Relaxed structures from a DFT study of Ti(C2H5)Br3 adsorbed on Al-terminated γ-TiAl(110)

They can include metastable forms and reference structures, such as a clean host or a free molecule. Learned potentials proposed many of the starting structures, and made any amorphous part.

A slab (Al48Br3C2H5Ti37), relaxed in rev-vdW-DF2 with the first 48 atoms held:
95
Lattice="12.1905 0 0 -4.0635 11.2331 0 0 0 25" pbc="T T F"
Al 0 1.404 6
Al 4.064 1.404 6
Al 8.127 1.404 6
Al 0 4.212 6
Al 4.064 4.212 6
Al 8.127 4.212 6
Al 0 7.021 6
Al 4.064 7.021 6
Al 8.127 7.021 6
Al 0 9.829 6
Al 4.064 9.829 6
Al 8.127 9.829 6
Ti 2.032 0 7.404
Ti 6.095 0 7.404
Ti 10.159 0 7.404
Ti 2.032 2.808 7.404
Ti 6.095 2.808 7.404
Ti 10.159 2.808 7.404
Ti -2.032 5.617 7.404
Ti 2.032 5.617 7.404
Ti 6.095 5.617 7.404
Ti -2.032 8.425 7.404
Ti 2.032 8.425 7.404
Ti 6.095 8.425 7.404
Al 0 1.404 8.808
Al 4.064 1.404 8.808
Al 8.127 1.404 8.808
Al 0 4.212 8.808
Al 4.064 4.212 8.808
Al 8.127 4.212 8.808
Al 0 7.021 8.808
Al 4.064 7.021 8.808
Al 8.127 7.021 8.808
Al 0 9.829 8.808
Al 4.064 9.829 8.808
Al 8.127 9.829 8.808
Ti 2.032 0 10.212
Ti 6.095 0 10.212
Ti 10.159 0 10.212
Ti 2.032 2.808 10.212
Ti 6.095 2.808 10.212
Ti 10.159 2.808 10.212
Ti -2.032 5.617 10.212
Ti 2.032 5.617 10.212
Ti 6.095 5.617 10.212
Ti -2.032 8.425 10.212
Ti 2.032 8.425 10.212
Ti 6.095 8.425 10.212
Al 0 1.41 11.628
Al 4.069 1.394 11.633
Al 8.119 1.384 11.647
Al -0.002 4.209 11.632
Al 4.068 4.212 11.618
Al 8.124 4.209 11.624
Al 0.002 7.021 11.617
Al 4.061 7.025 11.619
Al 8.128 7.024 11.636
Al 4.054 9.841 11.645
Al 8.131 9.815 11.632
Al 0.006 9.842 11.652
Ti 2.044 2.801 13.037
Ti 2.04 5.622 13.025
Ti 6.095 5.612 13.031
Ti 10.152 5.613 13.033
Ti 2.01 8.447 13.05
Ti -2.076 11.225 13.037
Ti 6.154 11.227 13.047
Ti 6.105 2.782 13.051
Ti 10.134 2.793 13.053
Ti -1.994 8.431 13.061
Ti 6.074 8.436 13.058
Ti 2.009 11.23 13.201
Al 0.002 4.202 14.345
Al 4.06 4.227 14.325
Al 8.127 4.226 14.342
Al 0.003 6.986 14.321
Al 4.064 7.007 14.327
Al 0.006 1.413 14.385
Al 3.983 1.425 14.445
Al 8.129 7.03 14.351
Al 8.141 9.812 14.389
Al 8.183 1.392 14.503
Al 4.119 9.822 14.454
Al -0.037 9.813 14.592
Ti 1.933 11.168 15.948
C 0.134 9.738 16.744
H -0.764 7.746 16.8
Br 4.337 1.728 16.919
H 1.023 7.727 16.898
Br 3.485 9.334 16.901
H -0.855 10.198 16.92
Br 7.834 1.569 16.966
C 0.117 8.274 17.204
H 0.77 10.287 17.48
H 0.048 8.202 18.302

A slab (Al48Br3C2H5Ti37), relaxed in rev-vdW-DF2 with the first 48 atoms held:
95
Lattice="12.1905 0 0 -4.0635 11.2331 0 0 0 25" pbc="T T F"
Al 0 1.404 6
Al 4.064 1.404 6
Al 8.127 1.404 6
Al 0 4.212 6
Al 4.064 4.212 6
Al 8.127 4.212 6
Al 0 7.021 6
Al 4.064 7.021 6
Al 8.127 7.021 6
Al 0 9.829 6
Al 4.064 9.829 6
Al 8.127 9.829 6
Ti 2.032 0 7.404
Ti 6.095 0 7.404
Ti 10.159 0 7.404
Ti 2.032 2.808 7.404
Ti 6.095 2.808 7.404
Ti 10.159 2.808 7.404
Ti -2.032 5.617 7.404
Ti 2.032 5.617 7.404
Ti 6.095 5.617 7.404
Ti -2.032 8.425 7.404
Ti 2.032 8.425 7.404
Ti 6.095 8.425 7.404
Al 0 1.404 8.808
Al 4.064 1.404 8.808
Al 8.127 1.404 8.808
Al 0 4.212 8.808
Al 4.064 4.212 8.808
Al 8.127 4.212 8.808
Al 0 7.021 8.808
Al 4.064 7.021 8.808
Al 8.127 7.021 8.808
Al 0 9.829 8.808
Al 4.064 9.829 8.808
Al 8.127 9.829 8.808
Ti 2.032 0 10.212
Ti 6.095 0 10.212
Ti 10.159 0 10.212
Ti 2.032 2.808 10.212
Ti 6.095 2.808 10.212
Ti 10.159 2.808 10.212
Ti -2.032 5.617 10.212
Ti 2.032 5.617 10.212
Ti 6.095 5.617 10.212
Ti -2.032 8.425 10.212
Ti 2.032 8.425 10.212
Ti 6.095 8.425 10.212
Al 4.053 1.389 11.641
Al 8.131 1.418 11.631
Al 0.003 4.211 11.623
Al 4.058 4.212 11.618
Al 8.13 4.207 11.636
Al -0.003 7.027 11.624
Al 4.061 7.023 11.631
Al 8.13 7.019 11.621
Al -0.008 9.844 11.649
Al 4.065 9.823 11.628
Al 8.132 9.84 11.635
Al 0.008 1.392 11.652
Ti 6.152 0.004 13.043
Ti 10.119 0.008 13.039
Ti 2.025 2.786 13.046
Ti -2.034 5.624 13.032
Ti 2.036 5.617 13.03
Ti 6.092 5.611 13.029
Ti 6.108 8.43 13.038
Ti 6.065 2.797 13.051
Ti 10.201 2.799 13.065
Ti -2.035 8.449 13.057
Ti 2.014 8.441 13.053
Ti -2.05 11.23 13.197
Al 0 4.238 14.33
Al 4.062 4.232 14.33
Al 8.125 4.199 14.346
Al 0.002 7.015 14.336
Al 4.065 7.032 14.349
Al 8.119 6.997 14.33
Al 8.134 1.419 14.38
Al 4.071 9.823 14.385
Al 4.124 1.405 14.457
Al 0.056 9.835 14.503
Al 8.039 9.808 14.454
Al -0.022 1.416 14.58
Ti 1.926 0.056 15.949
C 0.27 1.586 16.726
H 10.383 2.282 16.711
H 0.671 2.612 16.787
Br 3.563 1.867 16.889
Br 8.377 9.553 16.943
Br -0.313 9.632 16.963
H 10.552 0.562 17.119
C 11.012 1.553 17.245
H 0.871 1.028 17.488
H 10.978 1.809 18.317

A slab (Al48Br3C2H5Ti37), relaxed in rev-vdW-DF2 with the first 48 atoms held:
95
Lattice="12.1905 0 0 -4.0635 11.2331 0 0 0 25" pbc="T T F"
Al 0 1.404 6
Al 4.064 1.404 6
Al 8.127 1.404 6
Al 0 4.212 6
Al 4.064 4.212 6
Al 8.127 4.212 6
Al 0 7.021 6
Al 4.064 7.021 6
Al 8.127 7.021 6
Al 0 9.829 6
Al 4.064 9.829 6
Al 8.127 9.829 6
Ti 2.032 0 7.404
Ti 6.095 0 7.404
Ti 10.159 0 7.404
Ti 2.032 2.808 7.404
Ti 6.095 2.808 7.404
Ti 10.159 2.808 7.404
Ti -2.032 5.617 7.404
Ti 2.032 5.617 7.404
Ti 6.095 5.617 7.404
Ti -2.032 8.425 7.404
Ti 2.032 8.425 7.404
Ti 6.095 8.425 7.404
Al 0 1.404 8.808
Al 4.064 1.404 8.808
Al 8.127 1.404 8.808
Al 0 4.212 8.808
Al 4.064 4.212 8.808
Al 8.127 4.212 8.808
Al 0 7.021 8.808
Al 4.064 7.021 8.808
Al 8.127 7.021 8.808
Al 0 9.829 8.808
Al 4.064 9.829 8.808
Al 8.127 9.829 8.808
Ti 2.032 0 10.212
Ti 6.095 0 10.212
Ti 10.159 0 10.212
Ti 2.032 2.808 10.212
Ti 6.095 2.808 10.212
Ti 10.159 2.808 10.212
Ti -2.032 5.617 10.212
Ti 2.032 5.617 10.212
Ti 6.095 5.617 10.212
Ti -2.032 8.425 10.212
Ti 2.032 8.425 10.212
Ti 6.095 8.425 10.212
Al -0.004 1.401 11.634
Al 4.069 1.403 11.617
Al 8.124 1.4 11.626
Al 0.001 4.214 11.626
Al 4.06 4.214 11.614
Al 8.131 4.218 11.636
Al 4.055 7.036 11.638
Al 8.131 7.01 11.632
Al 0.008 9.814 11.635
Al 4.054 9.812 11.65
Al 8.126 9.837 11.63
Al 0.009 7.034 11.652
Ti 2.037 2.812 13.028
Ti 6.096 2.806 13.028
Ti 10.15 2.804 13.036
Ti 2.02 5.638 13.045
Ti 6.075 5.628 13.042
Ti -2.075 8.417 13.04
Ti 6.147 8.428 13.045
Ti -2.016 11.226 13.036
Ti -1.988 5.63 13.077
Ti 2.037 11.205 13.051
Ti 6.061 11.218 13.063
Ti 2.024 8.421 13.193
Al 0.002 1.39 14.346
Al 4.066 1.419 14.322
Al 8.12 1.42 14.347
Al -0.004 4.183 14.334
Al 4.066 4.198 14.32
Al 8.122 4.226 14.35
Al 4.132 7.022 14.447
Al 8.126 7.009 14.385
Al -0.074 9.84 14.444
Al 8.134 9.84 14.384
Al -0.008 7.026 14.542
Al 4.1 9.824 14.533
Ti 1.933 8.315 16.022
H 0.824 5.754 16.648
H -0.655 6.74 16.749
C 0.45 6.779 16.779
Br 3.736 6.516 16.859
Br 0.146 10.113 16.887
Br 3.716 10.014 17.017
H 1.715 8.068 18.146
C 0.88 7.314 18.153
H 0.06 7.827 18.669
H 1.279 6.503 18.778
